Relaxed structures: P63/mmc Ti(0001) on P-4m2 InGaAs2(100) [zincblende (110)]

16 cells of Ti(0001) on 5 of InGaAs2(100), with [11-20] along [001]; the film is strained by +1.7% and +1.2% in the plane and −0.8% along its normal. The learned potential PET-MAD placed the film on the substrate, for up to three pairs of terminations. DFT then relaxed up to 6 Å on each side of the interface, with the rest of the substrate held and the rest of the film rigid, and the same atoms of each slab alone.

The strained slab of P63/mmc Ti(0001) alone (Ti80), relaxed in r2SCAN+rVV10:
80
Lattice="0 5.929 0 -20.6434 0 0 0 0 22.4" pbc="T T F"
Ti -17.994 0.09 6.742
Ti -12.831 0.094 6.74
Ti -7.672 0.089 6.743
Ti -2.509 0.092 6.741
Ti -20.577 1.573 6.741
Ti -15.415 1.577 6.738
Ti -10.254 1.572 6.739
Ti -5.092 1.579 6.739
Ti -17.992 3.058 6.739
Ti -12.833 3.058 6.741
Ti -7.669 3.058 6.739
Ti -2.512 3.055 6.741
Ti -20.575 4.539 6.739
Ti -15.415 4.538 6.742
Ti -10.254 4.542 6.74
Ti -5.096 4.537 6.74
Ti -19.701 0.092 8.865
Ti -14.54 0.094 8.864
Ti -9.379 0.093 8.866
Ti -4.219 0.093 8.862
Ti -17.119 1.574 8.865
Ti -11.957 1.576 8.866
Ti -6.798 1.575 8.865
Ti -1.638 1.575 8.867
Ti -19.699 3.056 8.864
Ti -14.539 3.056 8.865
Ti -9.378 3.057 8.862
Ti -4.217 3.059 8.866
Ti -17.12 4.538 8.867
Ti -11.96 4.54 8.866
Ti -6.798 4.539 8.868
Ti -1.636 4.538 8.865
Ti -17.993 0.093 11.202
Ti -12.832 0.093 11.202
Ti -7.671 0.093 11.202
Ti -2.51 0.093 11.202
Ti -20.573 1.575 11.202
Ti -15.412 1.575 11.202
Ti -10.251 1.575 11.202
Ti -5.091 1.575 11.202
Ti -17.993 3.057 11.202
Ti -12.832 3.057 11.202
Ti -7.671 3.057 11.202
Ti -2.51 3.057 11.202
Ti -20.573 4.539 11.202
Ti -15.412 4.539 11.202
Ti -10.251 4.539 11.202
Ti -5.091 4.539 11.202
Ti -19.703 0.088 13.539
Ti -14.542 0.088 13.539
Ti -9.381 0.088 13.539
Ti -4.22 0.088 13.539
Ti -17.122 1.571 13.539
Ti -11.962 1.571 13.539
Ti -6.801 1.571 13.539
Ti -1.64 1.571 13.539
Ti -19.703 3.053 13.539
Ti -14.542 3.053 13.539
Ti -9.381 3.053 13.539
Ti -4.22 3.053 13.539
Ti -17.122 4.535 13.539
Ti -11.962 4.535 13.539
Ti -6.801 4.535 13.539
Ti -1.64 4.535 13.539
Ti -17.993 0.087 15.691
Ti -12.832 0.087 15.691
Ti -7.672 0.087 15.691
Ti -2.511 0.087 15.691
Ti -20.574 1.569 15.691
Ti -15.413 1.569 15.691
Ti -10.252 1.569 15.691
Ti -5.091 1.569 15.691
Ti -17.993 3.052 15.691
Ti -12.832 3.052 15.691
Ti -7.672 3.052 15.691
Ti -2.511 3.052 15.691
Ti -20.574 4.534 15.691
Ti -15.413 4.534 15.691
Ti -10.252 4.534 15.691
Ti -5.091 4.534 15.691

The interface (As60Ga30In30Ti80), relaxed in r2SCAN+rVV10:
200
Lattice="0 5.929 0 -20.6434 0 0 0 0 48" pbc="T T F"
As -16.518 1.472 6.82
As -12.39 1.472 6.82
As -8.261 1.472 6.82
As -4.133 1.472 6.82
As -0.004 1.472 6.82
Ga -18.583 2.571 7.589
Ga -14.454 2.571 7.589
Ga -10.325 2.571 7.589
Ga -6.196 2.571 7.589
Ga -2.068 2.571 7.589
In -16.514 0.029 9.055
In -12.385 0.029 9.055
In -8.256 0.029 9.055
In -4.128 0.029 9.055
In 0.001 0.029 9.055
As -18.58 4.346 9.249
As -14.451 4.346 9.249
As -10.323 4.346 9.249
As -6.194 4.346 9.249
As -2.065 4.346 9.249
As -16.513 1.565 11.225
As -12.384 1.565 11.225
As -8.255 1.565 11.225
As -4.127 1.565 11.225
As 0.002 1.565 11.225
Ga -18.578 2.944 11.291
Ga -14.449 2.944 11.291
Ga -10.32 2.944 11.291
Ga -6.191 2.944 11.291
Ga -2.063 2.944 11.291
In -16.515 0 13.327
In -12.386 0 13.327
In -8.257 0 13.327
In -4.129 0 13.327
In 0 0 13.327
As -18.579 4.327 13.327
As -14.45 4.327 13.327
As -10.322 4.327 13.327
As -6.193 4.327 13.327
As -2.064 4.327 13.327
As -16.515 1.602 15.391
As -12.386 1.602 15.391
As -8.257 1.602 15.391
As -4.129 1.602 15.391
As 0 1.602 15.391
Ga -18.579 2.965 15.391
Ga -14.45 2.965 15.391
Ga -10.322 2.965 15.391
Ga -6.193 2.965 15.391
Ga -2.064 2.965 15.391
In -16.515 0 17.455
In -12.386 0 17.455
In -8.257 0 17.455
In -4.129 0 17.455
In 0 0 17.455
As -18.579 4.327 17.455
As -14.45 4.327 17.455
As -10.322 4.327 17.455
As -6.193 4.327 17.455
As -2.064 4.327 17.455
As -16.515 1.602 19.52
As -12.386 1.602 19.52
As -8.257 1.602 19.52
As -4.129 1.602 19.52
As 0 1.602 19.52
Ga -18.579 2.965 19.52
Ga -14.45 2.965 19.52
Ga -10.322 2.965 19.52
Ga -6.193 2.965 19.52
Ga -2.064 2.965 19.52
In -16.515 0 21.584
In -12.386 0 21.584
In -8.257 0 21.584
In -4.129 0 21.584
In 0 0 21.584
As -18.579 4.327 21.584
As -14.45 4.327 21.584
As -10.322 4.327 21.584
As -6.193 4.327 21.584
As -2.064 4.327 21.584
As -16.515 1.602 23.648
As -12.386 1.602 23.648
As -8.257 1.602 23.648
As -4.129 1.602 23.648
As 0 1.602 23.648
Ga -18.579 2.965 23.648
Ga -14.45 2.965 23.648
Ga -10.322 2.965 23.648
Ga -6.193 2.965 23.648
Ga -2.064 2.965 23.648
In -8.246 5.844 25.642
In -16.527 5.871 25.645
As -18.598 4.336 25.709
As -14.457 4.287 25.73
As -10.324 4.274 25.74
As -6.174 4.289 25.748
As -2.034 4.386 25.706
In -12.391 5.853 25.661
In -4.127 5.918 25.697
In -20.62 0.065 25.758
As -8.217 1.494 27.687
As -16.551 1.564 27.655
As -4.065 1.682 27.688
Ga -14.451 2.826 27.736
Ga -10.328 2.786 27.734
As -12.404 1.44 27.756
As -20.622 1.784 27.756
Ga -2.05 3.142 27.837
Ga -6.18 2.941 27.851
Ga -18.521 3.092 27.852
In -16.275 0.297 29.883
In -8.89 0.342 29.909
In -3.961 0.473 29.932
As -18.586 4.511 29.943
In -20.572 0.619 30.026
As -14.672 3.419 30.125
As -1.993 4.351 30.078
In -12.475 0.487 30.196
As -10.244 3.326 30.165
As -5.996 3.812 30.162
Ti -12.515 3.345 31.927
Ti -17.693 3.055 31.973
Ti -7.587 3.17 31.956
Ti -20.341 4.444 31.972
Ti -15.028 1.741 32.138
Ti -4.675 4.713 32.113
Ti -10.01 4.847 32.134
Ti -14.93 4.853 32.117
Ti -17.832 0.165 32.197
Ti -2.116 0.171 32.191
Ti -9.995 1.718 32.165
Ti -4.831 1.808 32.232
Ti -2.154 2.948 32.171
Ti -7.321 0.19 32.259
Ti -20.276 1.657 32.528
Ti -12.575 0.251 32.762
Ti -16.9 1.709 34.327
Ti -14.138 3.255 34.304
Ti -9.016 3.257 34.333
Ti -16.782 4.532 34.265
Ti -6.476 4.604 34.32
Ti -1.273 4.58 34.322
Ti -19.456 0.079 34.443
Ti -3.96 0.232 34.377
Ti -9.159 0.261 34.419
Ti -6.553 1.769 34.369
Ti -19.297 3.249 34.4
Ti -3.9 3.255 34.388
Ti -14.439 0.261 34.549
Ti -1.427 1.671 34.506
Ti -11.643 1.844 34.496
Ti -11.589 4.556 34.501
Ti -17.71 0.229 36.695
Ti -12.549 0.229 36.695
Ti -7.388 0.229 36.695
Ti -2.228 0.229 36.695
Ti -20.291 1.711 36.695
Ti -15.13 1.711 36.695
Ti -9.969 1.711 36.695
Ti -4.808 1.711 36.695
Ti -17.71 3.193 36.695
Ti -12.549 3.193 36.695
Ti -7.388 3.193 36.695
Ti -2.228 3.193 36.695
Ti -20.291 4.676 36.695
Ti -15.13 4.676 36.695
Ti -9.969 4.676 36.695
Ti -4.808 4.676 36.695
Ti -19.42 0.224 39.033
Ti -14.259 0.224 39.033
Ti -9.099 0.224 39.033
Ti -3.938 0.224 39.033
Ti -16.84 1.707 39.033
Ti -11.679 1.707 39.033
Ti -6.518 1.707 39.033
Ti -1.357 1.707 39.033
Ti -19.42 3.189 39.033
Ti -14.259 3.189 39.033
Ti -9.099 3.189 39.033
Ti -3.938 3.189 39.033
Ti -16.84 4.671 39.033
Ti -11.679 4.671 39.033
Ti -6.518 4.671 39.033
Ti -1.357 4.671 39.033
Ti -17.711 0.223 41.185
Ti -12.55 0.223 41.185
Ti -7.389 0.223 41.185
Ti -2.228 0.223 41.185
Ti -20.291 1.705 41.185
Ti -15.13 1.705 41.185
Ti -9.97 1.705 41.185
Ti -4.809 1.705 41.185
Ti -17.711 3.188 41.185
Ti -12.55 3.188 41.185
Ti -7.389 3.188 41.185
Ti -2.228 3.188 41.185
Ti -20.291 4.67 41.185
Ti -15.13 4.67 41.185
Ti -9.97 4.67 41.185
Ti -4.809 4.67 41.185
